Relaxed structures from a DFT study of Cl on O's site in amorphous Ga2O3

They can include metastable forms and reference structures, such as a clean host or a free molecule. Learned potentials proposed many of the starting structures, and made any amorphous part.

A periodic cell (ClGa72O107, charge +1), relaxed in r2SCAN:
180
Lattice="12.9124 0 0 0 12.9124 0 0 0 12.9124" pbc="T T T"
Ga 10.259 6.513 0.03
O 4.301 3.234 0.393
Ga 7.697 2.002 0.678
Ga 0.325 3.348 0.863
O 0.222 8.906 0.889
O 0.936 1.661 0.958
O 11.37 3.411 0.964
O 7.392 10.249 0.959
Ga 8.188 11.897 0.999
O 9.232 5.171 1.108
O 6.986 0.345 1.186
Ga 0.874 10.544 1.309
O 2.699 10.927 1.327
Ga 7.438 5.136 1.406
O 11.447 6.258 1.434
Ga 0.362 6.484 1.527
Ga 10.814 0.397 1.561
Ga 4.102 9.799 1.648
O 0.181 12.24 1.623
O 9.276 1.513 1.735
O 6.861 3.392 1.715
O 4.493 5.319 1.711
O 9.924 11.661 1.717
Ga 3.658 12.53 1.706
O 1.055 4.703 1.855
Ga 4.995 3.318 2.099
O 5.574 8.741 2.085
O 4.791 1.342 2.291
Ga 10.64 4.644 2.293
Ga 4.733 7.061 2.316
O 3.134 8.2 2.267
O 5.016 11.438 2.42
O 6.835 6.46 2.48
Ga 0.714 0.839 2.702
Ga 6.319 0.171 2.901
Ga 6.833 9.925 2.886
O 2.533 0.262 2.998
O 11.697 1.06 3.002
O 0.452 7.14 3.245
O 0.985 10.072 3.24
O 7.684 11.675 3.173
Ga 9.439 10.959 3.401
Ga 8.981 1.921 3.535
O 9.553 3.653 3.527
Ga 1.76 8.421 3.462
O 8.595 9.322 3.584
O 1.161 2.527 3.725
Ga 0.791 4.33 3.684
O 11.939 4.883 3.731
O 4.142 3.358 3.771
Ga 3.764 1.432 3.925
O 7.231 1.56 3.912
O 9.773 6.33 4.072
O 4.661 6.522 4.114
Ga 11.72 6.749 4.214
Ga 6.504 6.322 4.261
O 11.095 8.512 4.443
O 5.288 0.223 4.544
Ga 1.462 11.314 4.505
O 10.883 11.311 4.475
Ga 3.731 4.981 4.582
O 5.934 10.082 4.641
O 0.522 12.877 4.565
Ga 11.506 0.253 4.74
O 7.227 4.759 4.849
O 1.935 5.302 4.764
Ga 9.182 7.99 4.804
O 9.727 0.879 4.888
Ga 9.094 4.805 4.872
O 3.151 10.685 4.957
Ga 4.804 11.468 5.076
O 7.266 7.638 5.224
O 2.181 8.074 5.273
Ga 1.17 1.693 5.412
O 2.934 0.999 5.507
Ga 11.656 9.913 5.462
Ga 6.598 1.249 5.664
O 12.227 1.773 5.742
O 0.451 10.509 5.873
O 12.429 6.418 6.01
Ga 6.403 8.992 6.056
O 4.724 4.992 6.159
Ga 1.347 6.691 6.205
Ga 6.289 3.955 6.319
Ga 3.051 9.354 6.311
O 5.262 2.324 6.426
O 7.765 2.688 6.364
O 9.97 4.444 6.483
O 9.515 7.511 6.546
Ga 9.285 0.451 6.641
O 1.883 2.883 6.663
O 7.527 12.886 6.659
O 4.69 8.643 6.843
O 4.97 11.907 6.891
O 10.783 12.333 6.923
Ga 3.53 1.966 7.066
Ga 11.381 5.439 7.17
O 7.492 9.967 7.162
Ga 11.723 2.359 7.341
O 11.644 9.373 7.28
O 2.113 5.595 7.481
Ga 8.691 3.624 7.634
O 7.271 4.945 7.615
O 1.284 8.183 7.733
Ga 0.565 9.956 7.655
O 2.478 10.45 7.708
Ga 6.606 11.524 7.691
O 9.912 1.925 7.774
O 12.409 4.016 7.827
Ga 3.926 5.363 7.759
Ga 10.451 8.12 7.913
Ga 1.432 3.929 8.096
O 3.161 0.606 8.277
O 3.734 3.622 8.378
Ga 3.741 11.645 8.421
Ga 11.618 12.431 8.52
O 12.434 1.201 8.59
O 10.802 6.334 8.68
Ga 4.992 8.674 8.723
Ga 6.75 6.199 8.842
O 4.916 6.449 8.786
O 6.77 8.137 8.872
O 5.22 10.531 8.977
O 12.897 11.187 9.008
Ga 7.949 9.615 9.134
O 7.787 11.562 9.133
O 9.141 3.726 9.433
O 9.651 8.858 9.352
O 1.518 2.759 9.489
Ga 1.825 7.899 9.456
Ga 9.793 1.738 9.702
Ga 9.734 5.447 9.933
O 10.436 12.85 9.893
Ga 2.541 0.933 10.013
O 7.994 1.317 9.952
O 1.595 6.226 9.992
O 3.553 8.516 9.951
Ga 4.396 3.524 10.078
O 6.168 3.956 10.058
Ga 12.872 2.097 10.207
O 8.045 6.193 10.181
O 3.18 11.991 10.251
O 0.728 8.916 10.622
O 3.992 1.851 10.725
Ga 7.547 12.526 10.69
O 11.139 2.49 10.786
Ga 7.352 2.862 10.839
Ga 0.045 10.626 10.775
O 0.95 0.804 11.069
O 8.219 9.857 11.076
O 3.665 4.712 11.268
Ga 9.87 8.961 11.258
O 11.124 10.479 11.343
O 6.127 11.642 11.519
O 10.455 5.185 11.581
Ga 2.283 5.911 11.602
O 6.127 8.229 11.632
Ga 4.281 8.303 11.643
Ga 4.263 11.587 11.643
Ga 10.457 12.16 11.612
Cl 0.543 4.047 11.714
Ga 7.37 6.886 11.775
O 11.218 7.772 11.795
O 6.453 1.794 12.091
O 8.735 12.425 12.145
O 8.682 2.914 12.216
Ga 0.042 8.149 12.176
Ga 6.737 9.934 12.195
O 0.814 11.302 12.244
Ga 10.425 3.469 12.269
Ga 4.667 1.681 12.444
O 3.693 6.86 12.525
O 8.852 7.646 12.495
O 4.431 9.929 12.544
O 11.424 0.385 12.71
O 6.545 5.5 12.667
O 0.976 6.645 12.726
Ga 0.428 0.141 12.776
O 3.876 0.073 12.837
Ga 4.68 5.105 12.788

A periodic cell (ClGa72O107, charge +1), relaxed in HSE06:
180
Lattice="12.9124 0 0 0 12.9124 0 0 0 12.9124" pbc="T T T"
Ga 10.256 6.515 0.02
O 4.31 3.243 0.397
Ga 7.7 2.011 0.693
Ga 0.308 3.354 0.844
O 0.907 1.671 0.945
O 11.357 3.429 0.946
O 0.233 8.92 0.881
O 7.397 10.248 0.96
Ga 8.194 11.89 1.005
O 9.224 5.194 1.113
O 7.019 0.349 1.201
Ga 0.885 10.549 1.309
Ga 7.432 5.153 1.397
O 11.441 6.258 1.422
O 2.705 10.932 1.352
Ga 0.352 6.466 1.528
Ga 10.806 0.406 1.558
Ga 4.107 9.802 1.648
O 0.205 12.243 1.616
O 9.285 1.527 1.748
O 6.867 3.409 1.715
O 4.5 5.331 1.704
O 9.924 11.67 1.729
Ga 3.67 12.531 1.704
O 1.036 4.693 1.852
Ga 5.005 3.325 2.094
O 5.575 8.749 2.098
O 4.834 1.357 2.292
Ga 10.633 4.651 2.283
Ga 4.739 7.066 2.325
O 3.147 8.204 2.279
O 5.024 11.446 2.413
O 6.826 6.458 2.487
Ga 0.727 0.846 2.686
Ga 6.332 0.174 2.905
Ga 6.831 9.932 2.893
O 2.556 0.338 2.95
O 11.706 1.047 2.991
O 0.447 7.139 3.237
O 0.991 10.06 3.242
O 7.687 11.67 3.175
Ga 9.441 10.96 3.404
Ga 8.995 1.926 3.548
O 9.557 3.661 3.531
Ga 1.76 8.41 3.457
O 8.595 9.331 3.587
O 1.127 2.533 3.733
Ga 0.78 4.332 3.681
O 11.934 4.899 3.719
O 4.137 3.364 3.756
Ga 3.787 1.443 3.911
O 7.253 1.548 3.926
O 9.774 6.341 4.09
O 4.66 6.507 4.114
Ga 11.718 6.756 4.219
Ga 6.499 6.32 4.264
O 5.296 0.225 4.541
O 11.094 8.514 4.461
Ga 1.442 11.283 4.521
O 10.875 11.313 4.49
O 0.545 12.864 4.529
Ga 3.725 4.974 4.582
O 5.926 10.101 4.643
Ga 11.522 0.247 4.714
O 1.931 5.298 4.758
Ga 9.172 7.999 4.803
O 9.751 0.885 4.897
O 7.231 4.77 4.862
Ga 9.094 4.814 4.869
O 3.143 10.696 4.969
Ga 4.795 11.482 5.084
O 7.247 7.652 5.205
O 2.169 8.076 5.277
Ga 1.184 1.679 5.398
O 2.947 1.004 5.487
Ga 11.636 9.914 5.486
Ga 6.604 1.249 5.67
O 12.253 1.705 5.769
O 0.43 10.513 5.887
O 12.427 6.41 6.015
Ga 6.395 9.003 6.045
O 4.714 4.975 6.157
Ga 1.346 6.685 6.205
Ga 6.288 3.955 6.323
Ga 3.044 9.355 6.313
O 5.265 2.321 6.427
O 7.758 2.693 6.373
O 9.963 4.457 6.48
Ga 9.296 0.435 6.639
O 9.462 7.579 6.554
O 1.893 2.861 6.661
O 7.533 12.891 6.664
O 4.687 8.659 6.841
O 4.971 11.921 6.893
O 10.755 12.292 6.96
Ga 3.536 1.95 7.056
Ga 11.398 5.407 7.171
O 7.471 9.97 7.163
Ga 11.731 2.321 7.348
O 11.654 9.349 7.288
O 2.107 5.582 7.476
Ga 8.692 3.628 7.627
O 7.265 4.942 7.619
O 1.302 8.191 7.739
Ga 0.565 9.953 7.662
O 2.475 10.458 7.703
Ga 6.602 11.528 7.688
O 9.918 1.912 7.77
O 12.417 3.984 7.804
Ga 3.921 5.356 7.756
Ga 10.45 8.108 7.909
Ga 1.444 3.906 8.086
O 3.162 0.61 8.281
O 3.721 3.624 8.387
Ga 3.735 11.653 8.42
Ga 11.603 12.412 8.538
O 12.42 1.178 8.611
O 10.788 6.317 8.658
Ga 4.991 8.697 8.714
Ga 6.749 6.223 8.814
O 4.92 6.448 8.758
O 6.761 8.15 8.88
O 5.212 10.546 8.964
O 12.887 11.171 9.015
Ga 7.957 9.614 9.122
O 7.779 11.552 9.131
O 9.65 8.845 9.347
O 9.155 3.721 9.413
O 1.503 2.751 9.487
Ga 1.835 7.911 9.462
Ga 9.789 1.734 9.697
Ga 9.716 5.442 9.919
O 3.568 8.514 9.947
O 10.429 12.847 9.907
Ga 2.541 0.935 10.018
O 7.998 1.303 9.974
O 1.606 6.242 9.998
Ga 4.385 3.525 10.084
O 6.159 3.918 10.071
Ga 12.866 2.088 10.214
O 8.028 6.19 10.163
O 3.198 12.004 10.253
O 0.737 8.914 10.635
O 3.978 1.859 10.739
Ga 7.561 12.502 10.692
O 11.132 2.484 10.786
Ga 0.047 10.616 10.781
Ga 7.332 2.83 10.857
O 0.955 0.812 11.076
O 8.233 9.855 11.066
Ga 9.881 8.957 11.247
O 3.658 4.708 11.28
O 11.128 10.476 11.338
O 6.135 11.623 11.516
O 10.429 5.188 11.569
Ga 2.288 5.92 11.603
O 6.132 8.243 11.645
Ga 4.288 8.316 11.642
Ga 4.273 11.588 11.646
Ga 10.458 12.15 11.618
Cl 0.521 4.063 11.698
Ga 7.369 6.891 11.757
O 11.225 7.775 11.8
O 6.446 1.786 12.119
O 8.738 12.399 12.148
O 8.674 2.914 12.219
Ga 0.048 8.144 12.185
Ga 6.766 9.933 12.193
O 0.814 11.307 12.239
Ga 10.414 3.474 12.252
Ga 4.661 1.688 12.451
O 3.699 6.865 12.505
O 8.857 7.643 12.467
O 4.405 9.931 12.547
O 11.422 0.367 12.716
O 6.541 5.52 12.665
O 0.984 6.644 12.737
Ga 0.425 0.139 12.775
O 3.896 0.07 12.841
Ga 4.68 5.115 12.788

A periodic cell (ClGa72O107, charge -1), relaxed in r2SCAN:
180
Lattice="12.9124 0 0 0 12.9124 0 0 0 12.9124" pbc="T T T"
Ga 10.252 6.557 0.077
O 4.234 6.909 0.209
O 4.868 3.111 0.265
Ga 0.542 3.48 0.306
O 11.474 3.472 0.775
O 0.454 8.903 0.829
O 0.914 1.722 0.89
Ga 7.932 2.08 0.916
O 7.431 10.316 0.989
Ga 8.224 11.972 1
O 7.032 0.493 1.136
O 9.277 5.172 1.175
Ga 0.906 10.584 1.343
Ga 7.476 5.166 1.43
Ga 0.437 6.389 1.416
O 11.481 6.286 1.461
O 2.716 10.992 1.519
Ga 10.984 0.302 1.583
O 0.159 12.281 1.625
O 1.082 4.63 1.733
Ga 4.048 9.754 1.702
O 9.976 11.643 1.682
O 9.427 1.462 1.839
O 4.545 5.057 1.848
Ga 3.72 12.564 1.76
O 7.037 3.41 1.876
Ga 5.145 3.247 2.126
Ga 4.74 7.021 2.128
Ga 10.759 4.526 2.195
O 5.556 8.809 2.204
O 4.859 1.341 2.317
O 3.117 8.189 2.284
O 6.831 6.53 2.433
O 5.132 11.513 2.426
Ga 0.769 0.93 2.69
Ga 6.348 0.198 2.915
Ga 6.783 10.052 2.878
O 2.59 0.428 2.965
O 11.759 1.055 3.047
O 7.75 11.771 3.121
O 0.538 7.04 3.154
O 0.933 10.056 3.251
Ga 1.728 8.415 3.425
O 8.564 9.374 3.434
Ga 9.486 10.973 3.372
O 9.572 3.634 3.469
Ga 0.798 4.267 3.517
Ga 9.072 1.877 3.639
O 11.95 4.847 3.654
O 1.19 2.514 3.799
O 4.299 3.297 3.854
Ga 3.805 1.458 3.998
O 7.291 1.534 3.953
O 4.682 6.563 4.028
Ga 11.735 6.754 4.035
Ga 6.521 6.472 4.235
O 11.196 8.513 4.211
O 9.762 6.4 4.309
Ga 3.834 4.978 4.474
O 10.897 11.27 4.494
O 5.29 0.244 4.598
O 2 5.19 4.615
Ga 1.384 11.189 4.625
O 0.615 12.842 4.573
Ga 11.592 0.156 4.745
Ga 9.222 8.162 4.674
O 6 10.21 4.725
Ga 9.035 4.775 4.788
O 7.174 4.857 4.823
O 9.804 0.817 4.945
O 3.135 10.622 4.99
O 2.129 8.051 5.243
Ga 4.744 11.495 5.178
O 7.35 7.698 5.316
Ga 1.194 1.691 5.496
O 2.968 1.101 5.607
Ga 11.473 9.758 5.609
Ga 6.605 1.28 5.719
O 12.263 1.669 5.764
O 12.427 6.428 5.854
Ga 1.367 6.501 5.881
O 0.302 10.47 5.936
Ga 6.426 9.074 6.115
O 4.667 4.994 6.16
O 9.706 9.055 6.226
O 7.75 2.759 6.288
Ga 6.257 3.997 6.31
O 10.005 4.305 6.302
Ga 2.974 9.25 6.453
O 5.276 2.338 6.582
O 7.567 0.013 6.707
Ga 9.358 0.365 6.687
O 1.762 2.795 6.949
O 4.703 8.675 6.89
Ga 11.283 5.517 7.001
O 4.971 12.037 6.967
O 10.856 12.266 7.014
Ga 3.51 2.029 7.215
Ga 11.689 2.447 7.248
O 2.085 5.638 7.33
O 7.425 10.065 7.291
O 11.927 9.056 7.435
Ga 8.728 3.666 7.554
O 12.346 4.117 7.597
O 7.242 4.926 7.634
O 2.436 10.707 7.567
O 9.937 1.908 7.707
Ga 0.634 9.956 7.725
Ga 3.872 5.389 7.774
Ga 10.329 8.286 7.794
O 1.724 8.351 7.839
Ga 6.589 11.633 7.768
O 9.925 6.464 7.855
Ga 1.285 4.143 8.139
O 3.159 0.643 8.432
Ga 3.738 11.652 8.437
O 3.634 3.688 8.508
O 12.496 1.397 8.591
Ga 11.76 12.554 8.554
O 4.944 6.462 8.743
Ga 6.789 6.26 8.803
Ga 4.989 8.652 8.8
O 6.792 8.175 8.892
O 5.146 10.513 9.003
O 0.063 11.255 9.053
Ga 7.923 9.708 9.203
O 9.39 3.849 9.258
O 9.63 8.906 9.337
O 7.656 11.675 9.278
Ga 9.87 1.862 9.642
Cl 12.017 6.266 9.6
Ga 1.954 7.805 9.58
Ga 9.82 5.599 9.784
O 10.544 0.061 9.882
O 8.121 1.438 9.851
O 1.116 3.584 9.879
O 1.874 6.07 9.911
Ga 2.584 0.701 10.19
Ga 12.848 2.25 10.229
Ga 4.26 3.612 10.237
O 6.059 3.911 10.234
O 8.048 6.18 10.153
O 3.662 8.406 10.153
O 3.191 11.865 10.333
O 0.78 8.907 10.618
O 11.138 2.583 10.847
Ga 7.241 2.724 10.844
Ga 0.089 10.627 10.805
Ga 7.355 12.686 10.822
O 3.685 1.973 10.891
O 0.922 0.898 11.001
O 8.324 9.905 11.107
Ga 9.939 8.996 11.248
O 11.159 10.541 11.302
Ga 1.572 4.973 11.363
O 6.318 1.228 11.508
O 3.508 4.751 11.478
O 10.206 5.255 11.606
O 6.206 8.234 11.637
O 6.091 11.436 11.6
Ga 10.427 12.211 11.551
Ga 4.257 11.401 11.74
Ga 7.409 6.823 11.777
Ga 4.353 8.153 11.841
O 11.233 7.896 11.978
O 8.72 12.474 12.13
Ga 10.318 3.555 12.247
Ga 0.13 8.099 12.16
Ga 6.887 9.863 12.238
O 0.887 11.38 12.24
O 8.55 2.866 12.262
Ga 4.734 1.52 12.362
O 8.836 7.666 12.521
O 0.961 6.502 12.561
O 11.433 0.373 12.686
O 6.603 5.445 12.696
O 4.224 9.802 12.667
Ga 0.431 0.204 12.761
O 3.875 12.897 12.849
Ga 4.677 5.061 12.88

A periodic cell (ClGa72O107, charge -1), relaxed in HSE06:
180
Lattice="12.9124 0 0 0 12.9124 0 0 0 12.9124" pbc="T T T"
Ga 10.255 6.564 0.068
O 4.927 3.097 0.243
O 4.267 6.905 0.171
Ga 0.53 3.484 0.315
O 11.457 3.49 0.769
O 0.458 8.938 0.814
O 0.896 1.729 0.885
Ga 7.948 2.118 0.949
O 7.416 10.333 0.999
Ga 8.219 11.988 1.025
O 7.059 0.533 1.141
O 9.267 5.211 1.192
Ga 0.923 10.596 1.349
Ga 7.47 5.193 1.426
O 11.48 6.283 1.442
Ga 0.43 6.367 1.427
Ga 10.965 0.322 1.582
Ga 3.918 9.579 1.585
O 2.757 10.957 1.577
O 0.207 12.284 1.619
O 9.981 11.655 1.681
O 1.069 4.62 1.75
O 4.546 5.045 1.804
Ga 3.775 12.519 1.793
O 9.44 1.489 1.863
O 7.044 3.445 1.894
Ga 5.151 3.259 2.115
Ga 4.752 6.977 2.112
Ga 10.748 4.545 2.19
O 3.047 8.059 2.244
O 5.472 8.838 2.195
O 4.887 1.377 2.327
O 6.79 6.543 2.431
O 5.232 11.604 2.492
Ga 0.794 0.926 2.679
Ga 6.374 0.242 2.929
O 2.626 0.451 2.934
Ga 6.696 10.13 2.857
O 11.778 1.037 3.034
O 7.782 11.804 3.111
O 0.504 7.037 3.156
O 0.959 10.037 3.251
Ga 1.711 8.383 3.434
O 8.527 9.394 3.435
Ga 9.477 10.966 3.362
O 9.572 3.653 3.479
Ga 0.782 4.267 3.534
Ga 9.09 1.894 3.665
O 11.938 4.859 3.651
O 1.17 2.513 3.806
O 4.28 3.32 3.84
Ga 3.823 1.477 3.988
O 7.314 1.551 3.978
O 4.669 6.537 4.014
Ga 11.721 6.76 4.057
Ga 6.502 6.479 4.24
O 11.188 8.521 4.216
O 9.751 6.421 4.306
Ga 3.813 4.975 4.501
O 10.882 11.278 4.496
O 0.636 12.83 4.538
O 5.299 0.289 4.626
O 1.981 5.195 4.633
Ga 1.386 11.175 4.624
Ga 11.607 0.148 4.718
Ga 9.205 8.183 4.656
O 5.991 10.24 4.723
Ga 9.031 4.798 4.787
O 7.173 4.878 4.835
O 9.833 0.835 4.959
O 3.139 10.643 5.006
O 2.129 8.047 5.248
Ga 4.745 11.532 5.172
O 7.328 7.711 5.305
Ga 1.206 1.675 5.487
O 2.977 1.112 5.593
Ga 11.459 9.767 5.607
Ga 6.608 1.294 5.739
O 12.289 1.604 5.793
O 12.423 6.426 5.868
Ga 1.362 6.505 5.909
O 0.295 10.476 5.932
Ga 6.423 9.096 6.095
O 4.659 4.995 6.173
O 9.695 9.052 6.218
O 7.741 2.773 6.306
Ga 6.257 4.012 6.321
O 9.99 4.33 6.301
Ga 2.976 9.262 6.446
O 5.276 2.356 6.592
O 7.574 0.027 6.719
Ga 9.367 0.361 6.688
O 1.769 2.779 6.944
O 4.704 8.688 6.874
Ga 11.286 5.506 7.014
O 4.974 12.047 6.967
O 10.826 12.237 7.054
Ga 3.516 2.021 7.212
Ga 11.699 2.414 7.251
O 2.082 5.626 7.348
O 7.412 10.069 7.287
O 11.918 9.063 7.419
Ga 8.73 3.68 7.553
O 12.348 4.091 7.563
O 7.247 4.939 7.636
O 2.434 10.699 7.574
O 9.945 1.904 7.707
Ga 0.625 9.958 7.716
Ga 3.87 5.373 7.794
Ga 10.325 8.29 7.781
O 1.71 8.354 7.833
Ga 6.588 11.639 7.765
O 9.946 6.471 7.87
Ga 1.279 4.117 8.124
O 3.159 0.645 8.435
Ga 3.735 11.659 8.428
O 3.635 3.675 8.521
O 12.487 1.383 8.608
Ga 11.748 12.54 8.572
O 4.957 6.457 8.725
Ga 6.794 6.28 8.789
Ga 4.996 8.674 8.77
O 6.789 8.189 8.896
O 5.141 10.526 8.985
O 0.057 11.242 9.056
O 9.4 3.847 9.246
Ga 7.928 9.713 9.195
O 9.634 8.915 9.323
O 7.64 11.664 9.283
Ga 9.873 1.856 9.639
Cl 12.02 6.204 9.601
Ga 1.95 7.816 9.573
Ga 9.814 5.591 9.781
O 10.55 0.061 9.904
O 8.136 1.427 9.876
O 1.102 3.591 9.868
O 1.879 6.094 9.944
O 8.047 6.19 10.138
O 3.678 8.389 10.107
Ga 2.583 0.695 10.192
Ga 12.847 2.253 10.232
Ga 4.258 3.576 10.248
O 6.052 3.869 10.258
O 3.203 11.87 10.331
O 0.788 8.907 10.629
O 11.135 2.583 10.846
Ga 0.104 10.626 10.811
Ga 7.353 12.655 10.834
O 3.681 1.948 10.918
Ga 7.231 2.685 10.864
O 0.927 0.911 11.004
O 8.35 9.902 11.097
Ga 9.966 9.002 11.227
O 11.175 10.545 11.302
Ga 1.571 4.979 11.367
O 6.299 1.179 11.48
O 3.503 4.72 11.481
O 10.181 5.257 11.607
O 6.225 8.245 11.647
O 6.084 11.387 11.604
Ga 10.424 12.204 11.565
Ga 4.255 11.383 11.736
Ga 7.426 6.829 11.765
Ga 4.376 8.126 11.783
O 11.246 7.891 11.958
O 8.715 12.443 12.138
Ga 10.313 3.557 12.235
Ga 0.139 8.097 12.17
Ga 6.936 9.854 12.243
O 0.903 11.396 12.231
O 8.544 2.868 12.276
Ga 4.744 1.493 12.378
O 8.848 7.675 12.507
O 0.963 6.506 12.585
O 4.104 9.756 12.603
O 11.435 0.36 12.698
O 6.619 5.46 12.687
Ga 0.431 0.208 12.761
Ga 4.699 5.048 12.849
O 3.913 12.859 12.881
